Relaxed structures: Fm-3m Cu(111) on I-42d MgGeAs2(001)

20 cells of Cu(111) on 3 of MgGeAs2(001), with [1-21] along [110]; the film is strained by −0.1% and −3.9% in the plane and +1.4% along its normal. The learned potential PET-MAD placed the film on the substrate, for up to three pairs of terminations. DFT then relaxed up to 6 Å on each side of the interface, with the rest of the substrate held and the rest of the film rigid, and the same atoms of each slab alone.

The interface (As48Cu120Ge24Mg24), relaxed in r2SCAN+rVV10:
216
Lattice="5.9442 5.9442 0 -11.8884 5.9442 0 0 0 48" pbc="T T F"
As -2.262 4.065 7.245
As 3.683 4.065 7.245
As -2.262 10.009 7.245
Mg -6.154 3.307 8.588
Mg -0.21 3.307 8.588
Mg -6.154 9.251 8.588
Ge -8.569 5.505 8.955
Ge -2.625 5.505 8.955
Ge 3.319 5.505 8.955
As -1.395 1.358 10.028
As -7.339 7.302 10.028
As -1.395 7.302 10.028
As -4.507 4.604 10.138
As 1.437 4.604 10.138
As -4.507 10.548 10.138
Ge 0.002 0.025 11.54
Mg -2.969 2.927 11.466
Ge -5.942 5.969 11.54
Ge 0.002 5.969 11.54
Mg -8.913 8.871 11.466
Mg -2.969 8.871 11.466
As 1.339 1.486 12.895
As -7.283 4.458 12.895
As -1.339 4.458 12.895
As -4.605 7.43 12.895
As 1.339 7.43 12.895
As -7.283 10.402 12.895
Ge -5.944 2.972 14.279
Ge 0 2.972 14.279
Mg -8.916 5.944 14.279
Mg -2.972 5.944 14.279
Mg 2.972 5.944 14.279
Ge -5.944 8.916 14.279
As -1.486 1.633 15.662
As -4.458 4.311 15.662
As 1.486 4.311 15.662
As -7.43 7.577 15.662
As -1.486 7.577 15.662
As -4.458 10.255 15.662
Mg 0 0 17.046
Ge -2.972 2.972 17.046
Ge 2.972 2.972 17.046
Mg -5.944 5.944 17.046
Mg 0 5.944 17.046
Ge -2.972 8.916 17.046
As -7.577 4.458 18.43
As -1.633 4.458 18.43
As 4.311 4.458 18.43
As -10.256 7.43 18.43
As -4.311 7.43 18.43
As 1.633 7.43 18.43
Mg -5.944 2.972 19.814
Mg 0 2.972 19.814
Ge -8.916 5.944 19.814
Ge -2.972 5.944 19.814
Ge 2.972 5.944 19.814
Mg -5.944 8.916 19.814
As -1.486 1.339 21.198
As -4.458 4.605 21.198
As 1.486 4.605 21.198
As -7.43 7.283 21.198
As -1.486 7.283 21.198
As -4.458 10.549 21.198
Ge 0 0 22.582
Mg -2.972 2.972 22.582
Mg 2.972 2.972 22.582
Ge -5.944 5.944 22.582
Ge 0 5.944 22.582
Mg -2.972 8.916 22.582
As 1.368 1.466 23.941
As -4.581 7.418 23.913
As 1.385 7.401 23.916
As -1.333 4.446 23.999
As -7.276 4.472 23.971
As -7.292 10.408 23.994
Ge 0.019 2.9 25.34
Ge -5.855 2.981 25.254
Mg -2.998 5.969 25.344
Ge -5.901 8.887 25.291
Mg 2.879 5.902 25.409
Mg -8.932 5.953 25.396
As -1.506 7.731 26.594
As -1.522 1.611 26.721
As -4.493 4.332 26.736
As -7.399 7.628 26.712
As 1.292 4.349 26.831
As -4.555 10.289 26.754
Ge 3.077 3.173 28.144
Ge -2.908 3.05 28.163
Mg 5.584 5.705 28.21
Mg -0.676 5.776 28.164
Mg -6.054 5.897 28.195
Ge -2.841 9.17 28.151
As 1.722 6.915 28.641
As -3.518 6.79 28.65
As -9.849 6.889 28.654
Cu -9.143 4.885 30.215
Cu -2.557 4.261 30.279
Cu -1.433 9.039 30.348
Cu -7.914 9.627 30.331
Cu 1.591 3.023 30.401
Cu -0.801 2.476 30.461
Cu -4.998 3.642 30.462
Cu 2.16 5.424 30.474
Cu -2.015 6.598 30.515
Cu 0.304 7.231 30.514
Cu -6.15 7.797 30.503
Cu -3.805 8.451 30.458
Cu -5.591 10.184 30.53
Cu -3.171 1.915 30.551
Cu -0.201 4.811 30.585
Cu -6.803 5.41 30.627
Cu -4.483 6 30.607
Cu 4.48 6.037 30.591
Cu -11.037 6.62 30.609
Cu -8.483 7.207 30.556
Cu -2.16 2.919 32.548
Cu 2.592 4.087 32.501
Cu -3.931 4.656 32.543
Cu -1.008 7.671 32.54
Cu -7.52 8.269 32.543
Cu -2.763 9.47 32.488
Cu -0.422 1.126 32.625
Cu -4.554 2.299 32.591
Cu 0.24 3.472 32.56
Cu -6.321 4.061 32.569
Cu -10.479 5.262 32.57
Cu -1.584 5.283 32.573
Cu -8.14 5.879 32.621
Cu 0.797 5.873 32.599
Cu 3.148 6.478 32.612
Cu -3.38 7.07 32.581
Cu -9.904 7.65 32.594
Cu -5.129 8.836 32.568
Cu -6.934 10.624 32.576
Cu -5.766 6.462 32.652
Cu -3.514 3.34 34.645
Cu -1.131 3.937 34.633
Cu -7.67 4.524 34.637
Cu 1.243 4.527 34.641
Cu 3.616 5.121 34.641
Cu -2.925 5.72 34.639
Cu -0.554 6.32 34.644
Cu -2.33 8.103 34.628
Cu -8.867 8.696 34.63
Cu 0.049 8.689 34.649
Cu -6.482 9.283 34.639
Cu -4.102 9.875 34.643
Cu -5.892 11.657 34.646
Cu -1.743 1.563 34.668
Cu 0.64 2.158 34.657
Cu -5.29 5.114 34.65
Cu -9.467 6.311 34.664
Cu -7.095 6.917 34.671
Cu 1.824 6.907 34.668
Cu -4.709 7.506 34.66
Cu -3.077 1.982 36.73
Cu -0.7 2.576 36.73
Cu 1.678 3.171 36.73
Cu -4.86 3.765 36.73
Cu -2.483 4.359 36.73
Cu -9.021 4.954 36.73
Cu -0.105 4.954 36.73
Cu -6.644 5.548 36.73
Cu 2.273 5.548 36.73
Cu -4.266 6.143 36.73
Cu 4.65 6.143 36.73
Cu -10.805 6.737 36.73
Cu -1.888 6.737 36.73
Cu -8.427 7.332 36.73
Cu 0.489 7.332 36.73
Cu -6.049 7.926 36.73
Cu -3.672 8.52 36.73
Cu -1.294 9.115 36.73
Cu -7.833 9.709 36.73
Cu -5.455 10.304 36.73
Cu -0.289 1.203 38.784
Cu -4.45 2.392 38.784
Cu -2.072 2.986 38.784
Cu 0.305 3.581 38.784
Cu -6.233 4.175 38.784
Cu 2.683 4.175 38.784
Cu -3.856 4.77 38.784
Cu -10.394 5.364 38.784
Cu -1.478 5.364 38.784
Cu -8.017 5.959 38.784
Cu 0.9 5.959 38.784
Cu -5.639 6.553 38.784
Cu 3.277 6.553 38.784
Cu -3.261 7.147 38.784
Cu -9.8 7.742 38.784
Cu -0.883 7.742 38.784
Cu -7.422 8.336 38.784
Cu -5.044 8.931 38.784
Cu -2.667 9.525 38.784
Cu -6.828 10.714 38.784
Cu -1.655 1.621 40.84
Cu 0.723 2.216 40.84
Cu -3.438 3.404 40.84
Cu -1.06 3.999 40.84
Cu -7.599 4.593 40.84
Cu 1.317 4.593 40.84
Cu -5.221 5.188 40.84
Cu 3.695 5.188 40.84
Cu -2.843 5.782 40.84
Cu -9.382 6.377 40.84
Cu -0.466 6.377 40.84
Cu -7.004 6.971 40.84
Cu 1.912 6.971 40.84
Cu -4.627 7.565 40.84
Cu -2.249 8.16 40.84
Cu -8.788 8.754 40.84
Cu 0.129 8.754 40.84
Cu -6.41 9.349 40.84
Cu -4.032 9.943 40.84
Cu -5.816 11.726 40.84

The strained slab of Fm-3m Cu(111) alone (Cu120), relaxed in r2SCAN+rVV10:
120
Lattice="5.9442 5.9442 0 -11.8884 5.9442 0 0 0 24" pbc="T T F"
Cu -3.212 1.862 6.804
Cu -0.834 2.456 6.804
Cu 1.543 3.051 6.804
Cu -4.995 3.645 6.804
Cu -2.617 4.239 6.804
Cu -9.156 4.834 6.804
Cu -0.24 4.834 6.804
Cu -6.778 5.428 6.805
Cu 2.138 5.428 6.804
Cu -4.401 6.023 6.804
Cu 4.515 6.023 6.805
Cu -10.94 6.617 6.804
Cu -2.023 6.617 6.804
Cu -8.562 7.212 6.804
Cu 0.355 7.211 6.804
Cu -6.184 7.806 6.804
Cu -3.806 8.4 6.804
Cu -1.428 8.995 6.804
Cu -7.967 9.589 6.804
Cu -5.59 10.184 6.804
Cu -0.4 1.113 8.876
Cu -4.561 2.302 8.877
Cu -2.183 2.897 8.876
Cu 0.194 3.491 8.876
Cu -6.344 4.085 8.876
Cu 2.572 4.086 8.876
Cu -3.967 4.68 8.876
Cu -10.505 5.275 8.876
Cu -1.589 5.274 8.876
Cu -8.128 5.869 8.876
Cu 0.789 5.869 8.876
Cu -5.75 6.463 8.877
Cu 3.166 6.463 8.877
Cu -3.373 7.058 8.877
Cu -9.911 7.652 8.877
Cu -0.995 7.652 8.876
Cu -7.533 8.246 8.876
Cu -5.155 8.841 8.877
Cu -2.778 9.435 8.875
Cu -6.939 10.624 8.876
Cu -1.745 1.559 10.947
Cu 0.632 2.153 10.948
Cu -3.528 3.342 10.947
Cu -1.151 3.937 10.947
Cu -7.689 4.531 10.947
Cu 1.227 4.531 10.947
Cu -5.311 5.125 10.948
Cu 3.605 5.125 10.947
Cu -2.934 5.72 10.948
Cu -9.473 6.314 10.948
Cu -0.556 6.314 10.947
Cu -7.095 6.909 10.948
Cu 1.821 6.909 10.948
Cu -4.717 7.503 10.948
Cu -2.34 8.098 10.947
Cu -8.878 8.692 10.947
Cu 0.038 8.692 10.948
Cu -6.5 9.287 10.948
Cu -4.123 9.881 10.947
Cu -5.906 11.664 10.947
Cu -3.093 1.98 13.029
Cu -0.716 2.574 13.029
Cu 1.662 3.169 13.029
Cu -4.876 3.763 13.029
Cu -2.499 4.358 13.029
Cu -9.037 4.952 13.029
Cu -0.121 4.952 13.029
Cu -6.66 5.546 13.029
Cu 2.257 5.546 13.029
Cu -4.282 6.141 13.029
Cu 4.634 6.141 13.029
Cu -10.821 6.735 13.029
Cu -1.904 6.735 13.029
Cu -8.443 7.33 13.029
Cu 0.473 7.33 13.029
Cu -6.065 7.924 13.029
Cu -3.688 8.518 13.029
Cu -1.31 9.113 13.029
Cu -7.849 9.707 13.029
Cu -5.471 10.302 13.029
Cu -0.305 1.201 15.083
Cu -4.466 2.39 15.083
Cu -2.088 2.985 15.083
Cu 0.289 3.579 15.083
Cu -6.249 4.173 15.083
Cu 2.667 4.173 15.083
Cu -3.872 4.768 15.083
Cu -10.41 5.362 15.083
Cu -1.494 5.362 15.083
Cu -8.033 5.957 15.083
Cu 0.884 5.957 15.083
Cu -5.655 6.551 15.083
Cu 3.261 6.551 15.083
Cu -3.277 7.146 15.083
Cu -9.816 7.74 15.083
Cu -0.899 7.74 15.083
Cu -7.438 8.334 15.083
Cu -5.06 8.929 15.083
Cu -2.683 9.523 15.083
Cu -6.844 10.712 15.083
Cu -1.671 1.619 17.139
Cu 0.707 2.214 17.139
Cu -3.454 3.402 17.139
Cu -1.076 3.997 17.139
Cu -7.615 4.591 17.139
Cu 1.301 4.591 17.139
Cu -5.237 5.186 17.139
Cu 3.679 5.186 17.139
Cu -2.859 5.78 17.139
Cu -9.398 6.375 17.139
Cu -0.482 6.375 17.139
Cu -7.02 6.969 17.139
Cu 1.896 6.969 17.139
Cu -4.643 7.563 17.139
Cu -2.265 8.158 17.139
Cu -8.804 8.752 17.139
Cu 0.113 8.752 17.139
Cu -6.426 9.347 17.139
Cu -4.048 9.941 17.139
Cu -5.832 11.724 17.139
